Relaxed crystal structures

ZnVO(PO4) (C2/c), relaxed in r2SCAN+U:
{"group": "C2/c", "cell": {"a": 7.268, "b": 8.1, "c": 7.074, "beta": 118.06}, "sites": [["Zn", "4e", 0, 0.3139, 0.25], ["V", "4a", 0, 0, 0], ["P", "4e", 0, 0.6428, 0.25], ["O", "4e", 0, 0.0865, 0.25], ["O", "8f", 0.0209, 0.2521, 0.5819], ["O", "8f", 0.1831, 0.4841, 0.8541]]}

K2BaMnV2O8 (P-3m1), relaxed in r2SCAN+U:
{"group": "P-3m1", "cell": {"a": 5.707, "c": 7.367}, "sites": [["K", "2d", "1/3", "2/3", 0.3442], ["Ba", "1a", 0, 0, 0], ["Mn", "1b", 0, 0, 0.5], ["V", "2d", "1/3", "2/3", 0.7695], ["O", "2d", "1/3", "2/3", 0.9968], ["O", "6i", 0.1697, 0.8303, 0.6877]]}
